Relaxed structures from a DFT study of these cases:
- Cu in place of one Si atom in the top plane of the Co/Si-terminated CoSi2(110) surface
- Cu in place of one Si atom 1.9 Å below the Co/Si-terminated CoSi2(110) surface
- Cu in place of one Si atom 3.8 Å below the Co/Si-terminated CoSi2(110) surface

They can include metastable forms, forms that only their symmetry keeps from distorting, and reference structures, such as a clean host or a free molecule. Many lattices were held, and may come from another functional. Learned potentials proposed many of the starting structures, and made any amorphous part.

A slab (24 Co, 1 Cu and 47 Si atoms), relaxed in rev-vdW-DF2 with the first 24 atoms held:
72
Lattice="9.2596 0 0 -3.0865 8.73 0 0 0 23" pbc="T T F"
Si 0.772 1.091 5.5
Co 3.086 1.091 5.5
Si 5.401 1.091 5.5
Co 0 3.274 5.5
Si 2.315 3.274 5.5
Si 6.945 3.274 5.5
Si -0.772 5.456 5.5
Si 3.858 5.456 5.5
Co 6.173 5.456 5.5
Si 0.772 7.639 5.5
Co 3.086 7.639 5.5
Si 5.402 7.639 5.5
Co 0 0 7.39
Si 2.315 0 7.39
Si 6.945 0 7.39
Si -0.772 2.183 7.39
Si 3.858 2.183 7.39
Co 6.173 2.183 7.39
Si 0.772 4.365 7.39
Co 3.087 4.365 7.39
Si 5.401 4.365 7.39
Si -2.315 6.548 7.39
Co 0 6.548 7.39
Si 2.315 6.548 7.39
Si 0.771 1.093 9.287
Co 3.089 1.089 9.285
Si 5.404 1.085 9.277
Co -0.005 3.27 9.309
Si 2.312 3.27 9.282
Si 6.947 3.276 9.28
Si 3.852 5.446 9.289
Si -0.776 5.454 9.279
Co 6.166 5.46 9.285
Si 0.778 7.638 9.276
Co 3.093 7.633 9.271
Si 5.407 7.652 9.293
Co 0.016 0.022 11.196
Si -0.747 2.207 11.241
Si 3.855 2.171 11.19
Co 6.179 2.171 11.157
Co 3.071 4.344 11.181
Si 0.767 4.354 11.205
Si 5.382 4.353 11.157
Co 0.01 6.549 11.153
Si 2.323 6.539 11.154
Si -2.31 6.557 11.171
Si -0.761 8.728 11.175
Si 3.875 8.729 11.157
Si 6.909 3.259 13.02
Si -0.776 5.474 13.034
Co 6.149 5.451 13.019
Co 3.096 7.637 13.014
Si 0.786 1.087 13.12
Co 3.109 1.051 13.072
Si 5.433 1.092 13.102
Si 2.306 3.262 13.115
Si 3.833 5.454 13.073
Si 0.791 7.59 13.085
Si 5.408 7.645 13.094
Co -0.002 3.316 13.162
Si 8.515 2.05 14.937
Si 3.89 2.22 14.881
Co 6.209 2.241 14.945
Co 3.071 4.405 14.931
Si 5.324 4.372 14.922
Co 0.025 6.44 14.917
Si -0.758 8.589 14.891
Si 3.848 8.71 14.943
Si 6.945 6.525 14.979
Si 2.334 6.596 14.957
Co -3.061 8.668 14.971
Cu -1.418 4.305 15.239

A slab (24 Co, 1 Cu and 47 Si atoms), relaxed in rev-vdW-DF2 with the first 24 atoms held:
72
Lattice="9.2596 0 0 -3.0865 8.73 0 0 0 23" pbc="T T F"
Si 0.772 1.091 5.5
Co 3.086 1.091 5.5
Si 5.401 1.091 5.5
Co 0 3.274 5.5
Si 2.315 3.274 5.5
Si 6.945 3.274 5.5
Si -0.772 5.456 5.5
Si 3.858 5.456 5.5
Co 6.173 5.456 5.5
Si 0.772 7.639 5.5
Co 3.086 7.639 5.5
Si 5.402 7.639 5.5
Co 0 0 7.39
Si 2.315 0 7.39
Si 6.945 0 7.39
Si -0.772 2.183 7.39
Si 3.858 2.183 7.39
Co 6.173 2.183 7.39
Si 0.772 4.365 7.39
Co 3.087 4.365 7.39
Si 5.401 4.365 7.39
Si -2.315 6.548 7.39
Co 0 6.548 7.39
Si 2.315 6.548 7.39
Si 0.77 1.091 9.286
Co 3.088 1.088 9.278
Si 5.406 1.09 9.287
Co -0.001 3.271 9.289
Si 2.313 3.27 9.282
Si 6.946 3.272 9.286
Si -0.774 5.453 9.282
Si 3.858 5.456 9.284
Co 6.171 5.456 9.278
Si 0.772 7.638 9.284
Co 3.086 7.637 9.295
Si 5.4 7.642 9.287
Co 9.25 0.005 11.184
Si -0.764 2.192 11.193
Si 3.862 2.19 11.162
Co 6.183 2.174 11.184
Si 0.779 4.374 11.169
Co 3.086 4.364 11.17
Si 5.4 4.354 11.158
Co 0 6.546 11.17
Si 2.315 6.545 11.181
Si -2.308 6.553 11.162
Si -0.78 8.724 11.158
Si 3.849 8.716 11.198
Co 3.099 1.083 13.01
Co 0.015 3.293 13.042
Co 6.163 5.463 13.01
Si 0.777 1.086 13.093
Si 5.411 1.092 13.098
Si 2.332 3.274 13.109
Si 6.941 3.275 13.093
Si 3.863 5.434 13.082
Si -0.775 5.47 13.109
Si 0.751 7.634 13.081
Co 3.065 7.606 13.102
Si 5.402 7.646 13.099
Si 2.312 0.031 14.912
Si 6.968 0.031 14.9
Si 3.873 2.147 14.909
Si -0.756 2.201 14.884
Si 5.434 4.371 14.912
Si 2.223 6.414 14.901
Si 6.909 6.548 14.909
Co -0.002 0.011 14.973
Co 6.186 2.182 14.973
Co 3.173 4.34 14.956
Co -0.051 6.619 14.955
Cu 0.732 4.306 15.065

A slab (24 Co, 1 Cu and 47 Si atoms), relaxed in rev-vdW-DF2 with the first 24 atoms held:
72
Lattice="9.2596 0 0 -3.0865 8.73 0 0 0 23" pbc="T T F"
Si 0.772 1.091 5.5
Co 3.086 1.091 5.5
Si 5.401 1.091 5.5
Co 0 3.274 5.5
Si 2.315 3.274 5.5
Si 6.945 3.274 5.5
Si -0.772 5.456 5.5
Si 3.858 5.456 5.5
Co 6.173 5.456 5.5
Si 0.772 7.639 5.5
Co 3.086 7.639 5.5
Si 5.402 7.639 5.5
Co 0 0 7.39
Si 2.315 0 7.39
Si 6.945 0 7.39
Si -0.772 2.183 7.39
Si 3.858 2.183 7.39
Co 6.173 2.183 7.39
Si 0.772 4.365 7.39
Co 3.087 4.365 7.39
Si 5.401 4.365 7.39
Si -2.315 6.548 7.39
Co 0 6.548 7.39
Si 2.315 6.548 7.39
Si 0.769 1.087 9.268
Co 3.082 1.083 9.287
Si 5.39 1.098 9.281
Co -0.006 3.266 9.287
Si 2.312 3.27 9.268
Si 6.934 3.272 9.294
Si -0.761 5.447 9.281
Si 3.876 5.482 9.259
Co 6.184 5.476 9.295
Si 0.774 7.629 9.294
Co 3.101 7.656 9.295
Si 5.43 7.679 9.333
Co 3.113 4.402 11.133
Si 6.93 0.015 11.165
Co 0.045 0.063 11.234
Si 3.83 2.179 11.181
Co 6.125 2.179 11.191
Si 8.44 2.171 11.161
Si 0.778 4.337 11.181
Si 5.417 4.373 11.174
Si -2.296 6.538 11.164
Co 0.013 6.501 11.191
Si 2.317 6.565 11.174
Si -0.766 8.681 11.161
Si 5.355 7.573 12.908
Co 2.881 1.098 13.036
Co 0.075 3.083 13.036
Si 2.342 3.313 12.987
Si 5.272 1.1 13.071
Si 6.969 3.246 13.069
Si -0.721 5.338 13.07
Si 3.842 5.432 13.08
Co 6.189 5.443 13.115
Co 3.069 7.649 13.115
Si 0.737 7.652 13.069
Co 0.292 0.413 14.067
Si 7.27 0.178 14.634
Si -2.255 6.913 14.634
Si 5.313 4.267 14.845
Si 2.252 6.431 14.845
Co 6.179 2.156 14.933
Co 3.032 4.287 14.922
Co -0.026 6.544 14.932
Si 3.923 2.131 14.975
Si 8.426 2.262 15.007
Si 0.702 4.409 14.975
Si -0.677 8.698 15.008
Cu 1.565 2.213 15.195

A slab (24 Co, 1 Cu and 47 Si atoms), relaxed in rev-vdW-DF2 with the first 24 atoms held:
72
Lattice="9.2596 0 0 -3.0865 8.73 0 0 0 23" pbc="T T F"
Si 0.772 1.091 5.5
Co 3.086 1.091 5.5
Si 5.401 1.091 5.5
Co 0 3.274 5.5
Si 2.315 3.274 5.5
Si 6.945 3.274 5.5
Si -0.772 5.456 5.5
Si 3.858 5.456 5.5
Co 6.173 5.456 5.5
Si 0.772 7.639 5.5
Co 3.086 7.639 5.5
Si 5.402 7.639 5.5
Co 0 0 7.39
Si 2.315 0 7.39
Si 6.945 0 7.39
Si -0.772 2.183 7.39
Si 3.858 2.183 7.39
Co 6.173 2.183 7.39
Si 0.772 4.365 7.39
Co 3.087 4.365 7.39
Si 5.401 4.365 7.39
Si -2.315 6.548 7.39
Co 0 6.548 7.39
Si 2.315 6.548 7.39
Si 0.782 1.106 9.267
Co 3.089 1.094 9.297
Si 5.407 1.096 9.292
Co 0.002 3.277 9.297
Si 2.313 3.27 9.278
Si 6.957 3.271 9.291
Co 6.17 5.443 9.274
Si -0.769 5.463 9.292
Si 3.856 5.453 9.288
Si 0.765 7.65 9.29
Co 3.075 7.632 9.274
Si 5.385 7.617 9.255
Co 6.146 8.692 11.073
Si 2.284 0.043 11.236
Si 6.953 0.011 11.152
Si -0.721 2.168 11.236
Si 3.892 2.193 11.166
Co 6.204 2.193 11.183
Si 0.769 4.4 11.166
Co 3.076 4.351 11.173
Si 5.395 4.363 11.171
Si 2.314 6.541 11.17
Si -2.308 6.559 11.152
Co -0.001 6.58 11.183
Co 6.153 5.499 13.012
Co 3.132 7.635 13.011
Cu 0.774 1.096 13.076
Co 3.235 1.11 13.077
Si 5.493 1.093 13.108
Si 2.293 3.243 13.096
Si 6.926 3.317 13.093
Co -0.033 3.421 13.079
Si 3.852 5.45 13.084
Si -0.802 5.544 13.108
Si 0.817 7.637 13.093
Si 5.458 7.72 13.124
Si 2.181 0.008 14.753
Si -0.722 2.059 14.752
Si 3.949 2.274 14.872
Co 3.108 4.397 14.948
Si 5.445 4.385 14.943
Si 0.827 4.485 14.87
Si 2.318 6.598 14.943
Co 6.246 2.181 14.972
Si 6.906 6.486 14.988
Co -0.028 6.618 14.972
Si 3.81 8.674 14.989
Co 6.1 8.629 15.128

A slab (24 Co, 1 Cu and 47 Si atoms), relaxed in rev-vdW-DF2 with the first 24 atoms held:
72
Lattice="9.2596 0 0 -3.0865 8.73 0 0 0 23" pbc="T T F"
Si 0.772 1.091 5.5
Co 3.086 1.091 5.5
Si 5.401 1.091 5.5
Co 0 3.274 5.5
Si 2.315 3.274 5.5
Si 6.945 3.274 5.5
Si -0.772 5.456 5.5
Si 3.858 5.456 5.5
Co 6.173 5.456 5.5
Si 0.772 7.639 5.5
Co 3.086 7.639 5.5
Si 5.402 7.639 5.5
Co 0 0 7.39
Si 2.315 0 7.39
Si 6.945 0 7.39
Si -0.772 2.183 7.39
Si 3.858 2.183 7.39
Co 6.173 2.183 7.39
Si 0.772 4.365 7.39
Co 3.087 4.365 7.39
Si 5.401 4.365 7.39
Si -2.315 6.548 7.39
Co 0 6.548 7.39
Si 2.315 6.548 7.39
Si 0.77 1.103 9.281
Co 3.086 1.091 9.284
Si 5.405 1.094 9.289
Co 0.002 3.277 9.279
Si 2.316 3.278 9.289
Si 6.946 3.273 9.281
Co 6.161 5.439 9.252
Si -0.778 5.462 9.303
Si 3.857 5.457 9.281
Si 0.783 7.641 9.281
Co 3.089 7.642 9.279
Si 5.409 7.634 9.303
Si 6.938 0.016 11.161
Co 9.232 0.059 11.183
Si 3.869 2.197 11.166
Co 6.177 2.194 11.182
Si 8.485 2.182 11.161
Si 0.789 4.364 11.161
Co 3.096 4.372 11.182
Si 5.414 4.383 11.187
Co 0.065 6.541 11.183
Si 2.315 6.545 11.16
Cu -2.313 6.55 11.197
Si -0.799 8.691 11.164
Co 3.088 1.094 13.013
Co -0.007 3.278 13.026
Co 3.093 7.634 13.025
Si 0.771 1.096 13.1
Si 5.407 1.095 13.091
Si 6.94 3.244 13.107
Si 2.317 3.281 13.091
Si 3.832 5.442 13.106
Co 6.142 5.413 13.136
Si -0.772 5.474 13.082
Si 0.777 7.64 13.1
Si 5.419 7.644 13.082
Si 2.333 0.026 14.922
Si -0.771 2.196 14.922
Si 3.842 2.16 14.927
Si 5.354 4.298 14.905
Si 0.742 4.372 14.908
Si -2.279 6.598 14.883
Si 2.328 6.554 14.922
Si 3.874 8.703 14.908
Co 0.012 0.017 14.977
Co 6.171 2.153 14.982
Co 3.06 4.354 14.982
Co 0.012 6.565 14.976
